Relaxed structures: amorphous SiO2/HfO2 with an oxide layer of 50% Al and 50% Th

Each slab has the added oxide between SiO2 below and HfO2 above. Learned potentials melted, quenched and relaxed it. DFT then relaxed only its middle, for up to 12 steps.

A slab (Al4Hf24O110Si24Th4), relaxed in r2SCAN:
166
Lattice="10.5 0 0 0 10.5 0 0 0 29" pbc="T T F"
O 2.502 4.258 5.066
O 5.231 5.897 5.288
O 10.445 3.09 5.484
Si 3.899 4.96 5.715
O 7.493 2.953 5.91
O 7.966 6.501 5.944
O 4.702 3.563 6.043
Si 1.437 3.488 6.079
Si 9.06 3.06 6.425
Si 6.396 6.218 6.432
O 0.376 6.528 6.457
O 2.119 2.193 6.743
O 3.147 6.063 6.688
Si 6.14 3.351 6.792
Si 9.309 6.097 6.827
O 9.16 4.525 7.069
O 5.918 7.503 7.287
O 1.319 4.409 7.439
O 6.425 4.864 7.369
Si 1.668 5.991 7.378
O 9.197 1.808 7.458
O 5.834 2.175 7.862
O 5.696 10.062 8.026
O 3.481 0.656 8.108
Si 2.323 1.757 8.295
O 9.209 6.753 8.276
Si 6.169 8.598 8.447
Si 5.029 0.92 8.526
O 7.749 8.847 8.638
O 0.892 1.212 8.817
Si 9.854 1.72 8.94
O 1.892 6.64 8.858
O 2.913 2.861 9.328
Si 8.986 8.008 9.314
O 5.23 8.074 9.627
O 0.117 8.494 9.566
O 9.617 3.114 9.722
O 9.193 0.526 9.803
O 5.03 1.446 10.062
O 4.97 4.243 10.101
Si 1.399 7.558 10.091
Si 4.187 2.825 10.349
O 2.691 8.446 10.502
Si 4.241 8.02 10.896
O 8.622 8.053 10.915
Si 5.397 5.35 11.241
O 6.753 6.204 11.203
Si 9.615 3.261 11.342
O 4.182 6.445 11.387
O 0.884 6.893 11.503
O 0.089 4.523 11.601
Th 10.119 10.219 11.63
O 3.686 2.624 11.845
O 8.197 3.824 11.918
O 10.136 1.913 12.034
O 4.868 9.02 11.955
Al 7.716 7.229 12.231
O 5.614 4.314 12.48
Si 0.055 5.862 12.458
O 6.859 1.868 12.746
Si 6.935 3.478 12.858
O 9.177 6.517 13.047
O 8.385 10.147 12.985
O 1.046 9.492 13.213
Si 3.461 2.307 13.396
O 2.817 0.834 13.477
Al 5.254 9.006 13.625
Si 7.402 0.667 13.685
O 6.736 7.894 13.651
O 2.499 3.528 13.827
O 0.675 5.36 13.94
Si 2.273 9.964 14.144
O 3.532 8.852 14.211
O 6.056 10.448 14.285
O 4.669 2.345 14.448
O 7.09 3.964 14.4
Si 1.29 3.978 14.724
O 0.268 2.749 14.933
O 4.873 5.795 14.932
O 7.981 1.368 15.067
Si 6.207 4.976 15.342
Al 7.016 7.857 15.475
O 7.304 6.13 15.732
O 1.875 10.199 15.693
Th 9.81 6.289 15.818
O 1.118 7.692 15.815
Th 3.431 7.175 15.951
O 1.645 4.692 16.138
O 8.626 8.341 16.059
O 5.463 8.459 16.053
Th 5.759 1.609 16.162
Hf 9.458 2.142 16.27
O 9.07 4.194 16.397
O 5.705 3.959 16.532
Al 0.645 9.329 16.55
O 9.958 0.183 16.913
O 4.347 0.589 17.558
O 6.991 0.07 17.766
O 7.723 2.467 17.771
O 3.541 5.642 17.86
O 0.11 2.812 18.004
O 10.464 5.619 17.986
O 3.61 8.251 17.951
O 0.027 8.415 18.003
O 3.495 3.073 18.135
Hf 8.672 9.337 18.114
O 7.026 8.036 18.153
Hf 1.796 4.29 18.258
Hf 5.341 9.342 18.27
O 7.046 5.143 18.373
Hf 8.844 4.255 18.495
Hf 5.13 4.395 18.476
O 1.913 0.526 19.329
Hf 3.664 1.478 19.424
O 8.984 0.397 19.497
Hf 7.212 1.46 19.529
Hf 0.266 1.528 19.623
Hf 0.124 7.039 19.582
Hf 3.449 7.016 19.593
O 1.802 5.707 19.677
Hf 7.083 6.736 19.676
O 5.403 0.365 19.793
O 5.496 2.924 19.835
O 5.17 5.782 19.896
O 8.908 5.756 19.911
O 1.72 3.042 20.011
O 5.26 8.257 20.023
O 8.819 8.263 19.968
O 8.808 2.933 20.062
O 1.812 8.174 20.107
O 0.083 1.835 21.681
O 3.581 1.835 21.682
O 7.083 1.837 21.681
O 0.085 7.085 21.683
O 3.582 7.085 21.685
O 7.086 7.086 21.684
O 0.089 4.362 21.878
O 3.588 4.361 21.878
O 7.088 4.364 21.875
O 0.087 9.611 21.878
O 3.587 9.611 21.878
O 7.087 9.612 21.875
Hf 1.837 3.247 22.168
Hf 5.338 3.248 22.165
Hf 8.838 3.249 22.166
Hf 1.837 8.497 22.169
Hf 5.337 8.499 22.167
Hf 8.837 8.498 22.168
Hf 0.087 0.584 23.266
Hf 3.588 0.584 23.266
Hf 7.088 0.584 23.264
Hf 0.089 5.833 23.268
Hf 3.589 5.832 23.268
Hf 7.089 5.833 23.267
O 1.834 1.877 23.641
O 5.335 1.878 23.637
O 8.835 1.878 23.637
O 1.834 7.127 23.643
O 5.335 7.128 23.639
O 8.837 7.128 23.641
O 1.84 4.685 23.693
O 5.34 4.686 23.692
O 8.839 4.686 23.691
O 1.838 9.935 23.692
O 5.339 9.937 23.691
O 8.837 9.936 23.691

A slab (Al4Hf24O110Si24Th4), relaxed in r2SCAN:
166
Lattice="10.5 0 0 0 10.5 0 0 0 29" pbc="T T F"
O 4.016 4.548 5.261
O 9.2 5.596 5.333
O 5.059 8.904 5.342
O 1.372 5.433 5.38
O 3.246 7.139 5.44
O 6.581 5.103 5.467
O 7.426 7.683 5.506
O 5.934 2.507 5.625
O 7.062 10.428 5.579
O 8.515 2.015 5.728
O 2.529 9.743 5.719
Si 2.9 5.617 5.848
O 0.161 3.307 5.901
Si 5.436 4.038 5.932
Si 7.759 6.128 5.915
O 0.315 0.647 6.031
Si 3.629 8.592 6.012
Si 6.535 8.962 6.008
Si 0.003 4.905 6.054
Si 7.073 1.446 6.158
Si 9.963 1.967 6.431
Si 1.467 10.311 6.804
O 5.168 4.098 7.548
O 2.956 5.472 7.474
O 7.894 6.068 7.526
O 0.84 8.974 7.522
O 3.792 8.636 7.648
O 6.391 8.9 7.647
O 10.377 5.223 7.653
O 7.075 1.338 7.777
O 2.117 0.875 7.877
O 5.305 6.587 8.007
O 9.82 1.981 8.051
Si 4.356 5.309 8.272
O 4.625 1.343 8.356
Si 5.158 8.145 8.389
Si 9.157 5.873 8.506
Si 6.071 1.793 8.964
O 9.675 7.355 8.981
Si 0.218 8.596 8.957
Si 3.163 1.199 9.07
O 6.668 3.285 9.308
O 10.08 10.025 9.335
Si 9.799 1.111 9.432
O 8.74 4.929 9.765
O 4.146 5.176 9.841
O 2.929 2.579 9.909
O 1.447 8.254 9.957
O 5.192 8.331 10.002
O 8.329 1.012 10.078
O 3.024 10.457 10.081
Si 7.496 4.122 10.402
O 5.959 1.215 10.52
O 0.215 1.841 10.527
Si 2.183 9.335 10.913
O 6.505 5.163 11.105
Si 7.378 1.413 11.289
Si 4.905 5.185 11.281
Si 2.79 3.249 11.395
O 1.705 4.431 11.496
O 7.857 3.023 11.59
Si 4.777 8.153 11.577
O 3.275 8.629 11.839
O 1.111 10.007 11.868
Al 0.864 1.183 11.957
O 4.225 3.86 11.95
O 4.686 6.593 12.01
O 2.398 2.013 12.435
O 5.75 9.042 12.538
O 7.58 0.838 12.751
Al 1.159 5.152 12.97
O 0.829 6.841 13.498
O 0.167 1.327 13.564
O 10.187 4.258 13.653
Th 8.741 2.271 14.009
O 5.529 4.673 14.191
Si 5.626 9.248 14.159
O 2.255 4.756 14.281
O 1.919 9.366 14.534
Si 0.925 8.076 14.574
O 4.708 8.01 14.653
O 4.954 0.141 14.808
Th 2.205 1.065 14.782
Al 3.874 4.427 14.763
O 9.921 8.563 14.905
O 8.414 6.321 15.02
O 7.063 9.291 14.958
O 3.678 2.786 15.527
O 8.13 3.844 15.647
Th 10.369 5.198 15.647
Hf 6.661 5.363 15.611
O 7.662 1.322 15.865
O 1.399 7.238 15.977
Hf 8.335 8.106 16.015
O 0.704 2.087 16.104
Al 6.1 0.473 16.187
O 4.252 5.299 16.327
O 6.543 7.115 16.567
Th 3.997 7.605 16.653
O 5.689 1.885 17.31
Hf 7.663 2.747 17.421
O 9.679 6.55 17.359
O 5.753 9.652 17.374
Hf 4.165 3.266 17.45
O 6.271 4.361 17.484
O 2.249 9.417 17.501
O 2.115 4.189 17.592
O 9.499 9.114 17.588
O 9.635 3.885 17.674
Hf 0.818 2.651 18.028
Hf 0.738 7.888 17.981
O 2.912 1.768 18.205
O 2.601 6.928 18.291
O 8.558 1.392 18.503
O 5.175 7.104 18.823
Hf 5.916 8.91 19.149
Hf 2.418 10.489 19.144
O 0.633 1.06 19.192
Hf 9.361 5.345 19.203
Hf 9.425 10.323 19.212
Hf 2.263 5.293 19.295
Hf 6.169 5.396 19.279
O 4.197 4.288 19.431
O 7.776 6.515 19.35
O 0.533 6.467 19.486
O 7.699 3.935 19.644
O 0.753 9.142 19.682
O 0.708 3.923 19.751
O 7.755 9.292 19.782
O 4.111 9.463 19.753
O 2.446 5.182 21.366
O 5.949 5.183 21.366
O 9.447 5.182 21.365
O 2.445 10.434 21.378
O 5.948 10.433 21.375
O 9.445 10.433 21.381
O 2.447 2.653 21.565
O 5.944 2.654 21.566
O 9.445 2.655 21.567
O 2.446 7.908 21.57
O 5.945 7.907 21.569
O 9.446 7.907 21.57
Hf 0.696 3.768 21.847
Hf 4.196 3.767 21.849
Hf 7.695 3.769 21.848
Hf 0.696 9.021 21.862
Hf 4.197 9.02 21.86
Hf 7.696 9.021 21.861
Hf 2.446 1.184 22.96
Hf 5.945 1.182 22.959
Hf 9.444 1.186 22.961
Hf 2.446 6.429 22.952
Hf 5.945 6.429 22.952
Hf 9.445 6.428 22.952
O 0.696 5.133 23.322
O 4.197 5.133 23.323
O 7.698 5.134 23.322
O 0.697 10.388 23.337
O 4.2 10.386 23.334
O 7.694 10.387 23.337
O 0.696 2.33 23.377
O 4.194 2.328 23.38
O 7.694 2.33 23.378
O 0.696 7.574 23.381
O 4.194 7.574 23.382
O 7.694 7.574 23.381

A slab (Al4Hf24O110Si24Th4), relaxed in r2SCAN:
166
Lattice="10.5 0 0 0 10.5 0 0 0 29" pbc="T T F"
O 4.233 2.712 5.237
O 6.726 3.791 5.167
O 1.91 1.123 5.626
O 9.252 4.657 5.663
O 4.84 5.424 5.83
Si 5.255 3.833 5.852
O 0.233 6.815 5.98
O 0.331 9.541 6.002
Si 3.357 1.663 6.153
Si 7.985 3.82 6.194
O 4.16 0.255 6.38
O 8.288 2.269 6.513
O 8.543 8.26 6.455
Si 10.364 5.351 6.618
Si 10.164 8.204 6.615
Si 1.011 0.326 6.728
O 1.026 4.237 6.761
O 6.202 9.382 6.854
O 4.175 7.852 6.987
Si 4.406 6.244 7.196
Si 4.647 9.438 7.234
O 10.489 1.35 7.433
O 2.946 2.609 7.434
O 5.408 3.419 7.448
Si 7.622 9.087 7.508
O 7.623 4.59 7.585
O 3.037 5.492 7.587
Si 8.918 1.454 7.751
Si 2.288 4.052 7.762
O 8.337 10.475 7.845
O 1.908 10.267 7.952
O 9.9 5.67 8.15
O 10.433 8.205 8.229
Si 6.268 4.406 8.438
O 5.475 5.844 8.405
O 4.267 9.809 8.775
O 7.386 8.302 8.893
O 8.599 2.178 9.149
Si 10.288 6.881 9.156
Si 2.755 10.254 9.33
O 2.099 4.145 9.382
O 1.31 6.654 9.708
O 6.476 3.562 9.789
O 2.554 1.21 10.045
Si 2.258 5.488 10.315
O 9.151 6.961 10.298
Si 7.691 7.685 10.337
Si 7.559 2.467 10.354
O 2.192 9.21 10.461
O 3.848 5.844 10.725
O 6.515 6.636 10.721
O 6.987 1.025 10.84
O 7.857 8.944 11.332
Si 1.94 1.577 11.525
Si 5.265 5.999 11.574
O 8.11 3.223 11.71
O 1.469 5.154 11.681
O 0.341 1.721 11.758
O 5.482 9.663 11.913
Si 7.017 10.238 11.85
O 2.713 2.865 12.133
Si 2.04 9.335 12.095
O 5.808 4.595 12.222
O 2.42 0.353 12.479
O 0.588 8.94 12.703
Si 2.148 4.232 12.798
O 5.18 7.052 12.832
O 3.195 8.473 12.803
Si 7.204 4.033 12.867
Si 4.785 8.663 13
O 7.765 0.129 13.247
O 3.367 4.945 13.516
O 8.014 5.293 13.457
Th 9.69 1.753 13.707
O 1.026 3.891 13.937
O 7.097 2.912 14.035
Al 0.114 7.931 14.004
O 5.291 9.149 14.416
O 1.208 6.776 14.5
O 0.91 1.341 14.772
O 9.121 7.888 14.894
Al 1.024 5.239 15.2
Th 4.39 5.914 15.243
Hf 8.129 6.025 15.312
Th 7.21 9.627 15.437
O 6.478 7.024 15.512
Th 2.627 2.472 15.609
O 9.085 0.632 15.699
O 4.837 3.674 15.654
O 9.914 4.888 15.729
Al 6.464 2.938 15.777
O 3.831 0.751 15.885
O 2.398 4.733 16.149
O 6.433 1.169 16.189
O 7.56 4.264 16.309
O 3.556 7.5 16.443
O 0.495 2.604 17.538
O 8.345 6.339 17.517
Hf 9.666 0.727 17.614
Hf 4.804 0.848 17.555
Hf 9.382 4.258 17.579
O 5.901 9.44 17.579
O 8.461 9.385 17.553
O 8.521 2.429 17.732
O 0.38 6.099 17.835
O 0.491 9.476 17.753
O 5.697 2.815 17.941
O 5.302 5.904 17.924
O 3.185 2.092 18.011
Hf 9.711 7.789 18.142
Hf 4.454 7.995 18.055
Al 4.724 4.26 18.447
O 3.531 9.879 18.445
O 3.059 4.442 19.041
Hf 1.702 2.66 19.18
Hf 7.042 6.078 19.218
Hf 7.214 2.5 19.292
O 8.226 4.4 19.289
Hf 1.724 5.948 19.285
O 2.924 7.573 19.274
Hf 1.8 9.447 19.272
Hf 7.187 9.552 19.266
O 8.443 0.669 19.366
O 8.313 7.782 19.585
O 0.879 0.812 19.657
O 5.877 0.774 19.655
O 0.525 4.267 19.749
O 5.802 7.827 19.724
O 0.491 7.806 19.775
O 5.803 4.335 19.855
O 1.744 2.55 21.4
O 6.994 2.552 21.399
O 1.741 6.04 21.401
O 6.993 6.043 21.401
O 1.74 9.541 21.397
O 6.989 9.546 21.396
O 4.466 2.543 21.6
O 9.715 2.544 21.594
O 4.464 6.04 21.601
O 9.714 6.043 21.597
O 4.461 9.539 21.594
O 9.713 9.544 21.588
Hf 0.327 0.794 21.88
Hf 5.575 0.79 21.881
Hf 0.33 4.293 21.884
Hf 5.581 4.292 21.888
Hf 0.327 7.793 21.88
Hf 5.576 7.79 21.884
Hf 2.991 2.54 22.987
Hf 8.242 2.542 22.984
Hf 2.99 6.038 22.989
Hf 8.242 6.043 22.986
Hf 2.989 9.537 22.985
Hf 8.241 9.543 22.98
O 1.693 0.794 23.354
O 4.134 0.785 23.407
O 6.945 0.796 23.353
O 9.386 0.79 23.405
O 1.697 4.293 23.362
O 4.139 4.288 23.413
O 6.948 4.296 23.363
O 9.389 4.291 23.407
O 1.693 7.79 23.356
O 4.135 7.79 23.411
O 6.945 7.797 23.355
O 9.386 7.796 23.406

A slab (Al4Hf24O110Si24Th4), relaxed in r2SCAN:
166
Lattice="10.5 0 0 0 10.5 0 0 0 30" pbc="T T F"
O 2.177 1.953 5.374
O 4.917 3.121 5.636
O 10.025 1.533 5.793
O 7.594 2.522 5.889
O 1.139 9.95 5.894
O 7.888 10.375 6.021
Si 3.613 2.255 6.147
Si 1.027 1.058 6.153
O 4.228 0.771 6.321
Si 8.544 1.323 6.437
O 7.317 7.693 6.419
Si 6.32 3.353 6.473
O 6.665 4.953 6.481
O 0.892 7.412 6.633
O 9.104 5.886 6.754
O 3.289 8.769 6.772
Si 1.653 8.799 6.942
O 0.946 4.78 6.975
Si 7.343 9.203 7.022
Si 7.544 6.204 7.061
Si 0.102 6.146 7.283
Si 4.272 9.977 7.291
O 3.107 3.1 7.447
O 5.803 9.532 7.413
O 1.308 1.248 7.758
O 6.145 2.661 7.952
Si 2.081 4.221 7.983
O 8.712 1.345 8.082
O 3.034 5.487 8.338
O 8.376 9.32 8.302
O 1.35 9.315 8.483
O 7.179 6.339 8.64
O 3.615 0.023 8.676
Si 2.012 0.276 8.87
O 10.498 6.438 8.863
Si 8.544 0.18 9.206
O 1.337 3.831 9.412
Si 6.601 2.277 9.534
O 4.843 6.697 9.615
O 7.12 0.729 9.745
Si 3.392 6.126 9.773
O 2.382 7.398 9.903
O 7.763 3.364 9.955
Si 6.373 6.496 10.022
Si 0.803 7.153 10.106
O 9.597 0.17 10.352
O 1.66 0.4 10.429
O 5.467 2.196 10.732
O 6.798 7.925 10.664
Si 1.481 4.503 10.905
O 3.054 4.996 10.926
O 0.209 8.466 10.922
O 6.402 5.194 11.019
Si 0.396 10.138 11.112
Si 7.883 4.471 11.162
O 0.749 5.957 11.202
O 8.728 5.853 11.258
O 5.299 10.059 11.506
Si 5.924 8.612 11.866
Si 5.372 1.133 12.009
O 0.749 3.544 11.973
O 4.764 7.58 12.305
O 8.541 3.605 12.412
O 0.28 0.056 12.624
O 4.055 1.493 12.885
Th 9.248 7.317 12.909
O 7.182 8.738 12.971
O 6.612 1.1 13.081
Si 10.03 3.83 13.055
O 10.14 5.323 13.693
O 0.561 8.252 13.945
Al 4.342 7.343 13.967
O 10.355 2.787 14.305
O 4.599 5.662 14.384
O 5.125 8.883 14.49
Hf 6.785 10.158 14.466
Al 3.902 1.441 14.596
O 2.09 4.662 14.63
Th 0.398 0.058 14.801
O 8.703 9.911 14.97
O 2.699 0.268 15.195
Si 3.62 4.717 15.213
O 9.086 7.154 15.188
O 3.057 7.652 15.234
O 4.22 3.157 15.304
Al 0.863 3.681 15.449
O 5.298 0.927 15.602
Th 0.947 6.866 15.66
O 1.605 2.465 16.436
O 6.637 9.312 16.427
Th 4.293 9.146 16.521
O 0.124 4.79 16.591
Hf 8.3 8.243 16.647
O 7.22 3.642 16.704
O 3.335 5.156 16.742
O 0.174 8.966 16.688
O 6.938 6.738 16.835
O 9.97 1.085 17.012
Hf 5.467 2.627 16.959
O 6.877 1.337 17.671
Hf 8.605 2.371 17.651
O 3.703 1.871 17.896
Si 2.151 2.424 17.934
Hf 7.227 5.328 18.062
O 1.5 6.665 18.132
O 4.593 7.249 18.143
O 9.045 6.801 18.213
O 5.329 4.4 18.28
Al 3.948 5.58 18.309
Hf 0.215 10.144 18.315
O 2.269 9.396 18.373
O 8.667 9.466 18.489
O 8.919 4.146 18.612
Hf 0.252 5.058 18.614
O 1.85 3.804 18.735
O 5.189 9.72 18.741
O 1.557 1.257 18.952
Hf 6.984 0.244 19.432
Hf 3.541 0.25 19.484
O 8.684 1.6 19.48
Hf 1.895 7.716 19.828
O 5.278 1.431 19.856
Hf 8.852 7.812 19.927
Hf 5.263 7.867 19.945
O 3.481 6.078 20.05
O 6.965 6.234 19.991
O 0.17 8.855 19.963
O 0.057 6.295 20.233
O 7.044 8.841 20.301
O 3.538 8.837 20.486
O 0.04 3.703 20.875
O 7.044 3.573 21.048
O 3.536 3.51 21.133
O 3.185 1.008 21.275
O 7.18 1.004 21.335
O 0.058 1.235 21.391
Hf 8.841 2.524 21.45
Hf 5.324 2.623 21.516
Hf 1.71 2.614 21.567
O 1.761 7.019 21.896
O 5.263 7.019 21.891
O 8.776 7.015 21.895
Hf 0.033 5.482 22.095
Hf 3.533 5.485 22.093
Hf 7.038 5.483 22.093
O 1.782 4.496 22.592
O 5.283 4.499 22.59
O 8.782 4.492 22.6
O 1.766 9.59 22.573
O 5.272 9.591 22.561
O 8.766 9.586 22.576
Hf 0.012 0.188 23.12
Hf 3.513 0.191 23.11
Hf 7.014 0.19 23.122
O 1.772 1.526 23.275
O 5.271 1.526 23.277
O 8.773 1.522 23.293
Hf 1.769 7.922 23.702
Hf 5.27 7.927 23.696
Hf 8.772 7.918 23.703
O 0.023 6.667 23.84
O 3.522 6.671 23.834
O 7.023 6.673 23.831
O 0.018 9.108 24.422
O 3.525 9.113 24.413
O 7.012 9.111 24.422

A slab (Al4Hf24O110Si24Th4), relaxed in r2SCAN:
166
Lattice="10.5 0 0 0 10.5 0 0 0 29" pbc="T T F"
O 7.251 0.693 5.271
O 0.292 7.362 5.301
O 4.544 0.043 5.354
O 1.915 9.595 5.426
O 9.718 9.804 5.386
O 3.735 7.748 5.496
O 5.562 2.706 5.744
O 0.119 4.393 5.719
Si 5.759 1.071 5.908
Si 0.486 8.895 5.871
Si 3.477 9.357 5.876
Si 8.717 0.44 6.002
O 9.642 1.796 6.001
O 4.323 5.068 6.001
Si 0.344 5.976 6.198
Si 3.5 6.407 6.458
Si 5.507 4.121 6.616
Si 10.071 3.192 6.713
O 6.832 5.11 6.748
O 1.92 6.02 6.675
O 9.479 6.137 7.127
O 5.866 0.78 7.504
O 8.721 3.647 7.478
O 0.529 8.757 7.505
O 3.595 9.379 7.505
O 8.28 10.356 7.474
Si 8.234 5.179 7.615
O 0.654 3.058 7.929
O 4.152 6.838 7.885
O 6.113 8.684 7.89
O 5.189 3.599 8.124
Si 6.819 10.139 8.157
Si 4.563 8.34 8.309
O 0.574 0.648 8.501
Si 0.458 9.596 8.877
Si 0.596 2.097 9.194
O 8.076 5.608 9.177
O 7.085 2.502 9.643
Si 5.69 3.348 9.63
O 9.532 9.539 9.738
O 6.983 10.198 9.752
O 9.713 2.5 9.86
O 4.48 8.534 9.897
O 1.479 8.957 9.94
O 1.763 2.245 10.271
O 5.97 4.785 10.338
O 4.664 2.584 10.612
Si 8.325 10.107 10.624
Si 8.356 2.532 10.664
Si 7.478 5.272 10.657
O 8.437 1.045 11.404
O 8.24 4 11.373
O 4.007 6.453 11.398
Si 4.271 8.044 11.415
O 2.309 4.42 11.614
O 7.483 6.567 11.617
Si 1.357 8.824 11.573
Si 1.848 2.861 11.769
O 8.117 9.117 11.909
O 2.991 8.876 12.006
O 0.703 7.465 12.132
Si 4.596 2.62 12.247
O 5.624 8.313 12.296
O 0.712 10.129 12.291
Si 3.446 5.293 12.369
O 3.075 2.018 12.546
Si 7.174 7.889 12.488
O 0.507 2.805 12.585
O 4.573 4.174 12.781
O 5.77 1.831 12.961
O 2.79 6.071 13.625
O 8.618 2.237 13.772
O 7.71 7.963 14.043
Th 9.278 10.262 13.98
Al 10.231 2.753 14.137
O 8.86 5.752 14.068
Al 6.979 1.937 14.228
Th 0.548 6.537 14.215
Th 2.361 10.304 14.296
O 0.414 8.852 14.62
O 3.611 8.631 14.673
O 0.274 1.161 14.832
Al 3.692 6.946 15.001
O 7.341 0.406 15.086
O 0.285 4.084 15.136
O 4.981 5.815 15.051
Si 8.182 6.725 15.155
O 6.326 2.855 15.549
O 2.988 3.708 15.627
O 3.088 0.907 15.925
Hf 4.818 4.115 15.948
O 9.582 6.974 16.065
O 2.411 6.667 16.184
O 7.057 6.709 16.268
Al 1.453 3.706 16.356
Th 6.632 1.175 17.323
O 1.209 2.402 17.568
O 4.652 2.508 17.585
O 8.617 2.346 17.663
O 1.259 4.897 17.713
O 8.524 10.26 17.743
O 4.861 5.038 17.796
O 4.759 10.348 17.801
Hf 3.106 1.093 17.887
O 8.25 4.983 17.874
Hf 9.956 6.173 17.945
O 4.747 7.502 17.861
O 1.315 10.363 17.86
Hf 2.958 6.496 18.147
Hf 10.114 1.072 18.168
Hf 6.583 6.433 18.207
O 0.975 7.422 18.466
O 8.633 7.431 18.642
O 6.567 2.611 19.289
Hf 8.324 3.63 19.324
Hf 4.816 3.662 19.344
Hf 4.798 9.024 19.315
Hf 1.317 3.671 19.413
Hf 1.44 9.115 19.421
Hf 8.149 9.181 19.423
O 3.018 2.565 19.486
O 3.081 7.911 19.618
O 6.487 7.921 19.582
O 10.141 2.432 19.682
O 3.002 5.115 19.758
O 6.517 5.101 19.835
O 10.096 5.063 19.784
O 10.062 10.159 19.819
O 3.067 10.402 19.797
O 6.556 10.401 19.782
O 1.306 3.947 21.489
O 4.806 3.945 21.487
O 8.303 3.948 21.49
O 1.307 9.198 21.486
O 4.804 9.194 21.488
O 8.303 9.197 21.485
O 1.306 1.224 21.682
O 4.805 1.221 21.682
O 8.304 1.223 21.681
O 1.304 6.473 21.68
O 4.805 6.47 21.682
O 8.304 6.472 21.681
Hf 3.054 0.107 21.973
Hf 6.554 0.107 21.972
Hf 10.055 0.11 21.969
Hf 3.053 5.356 21.97
Hf 6.553 5.356 21.973
Hf 10.054 5.358 21.973
Hf 1.306 2.693 23.073
Hf 4.806 2.692 23.071
Hf 8.305 2.692 23.072
Hf 1.306 7.943 23.069
Hf 4.805 7.94 23.071
Hf 8.305 7.943 23.069
O 3.055 3.984 23.444
O 6.552 3.983 23.445
O 10.054 3.986 23.445
O 3.054 9.233 23.445
O 6.555 9.234 23.444
O 10.054 9.236 23.438
O 3.055 1.543 23.499
O 6.555 1.543 23.498
O 10.055 1.544 23.497
O 3.054 6.792 23.495
O 6.555 6.793 23.497
O 10.055 6.795 23.497
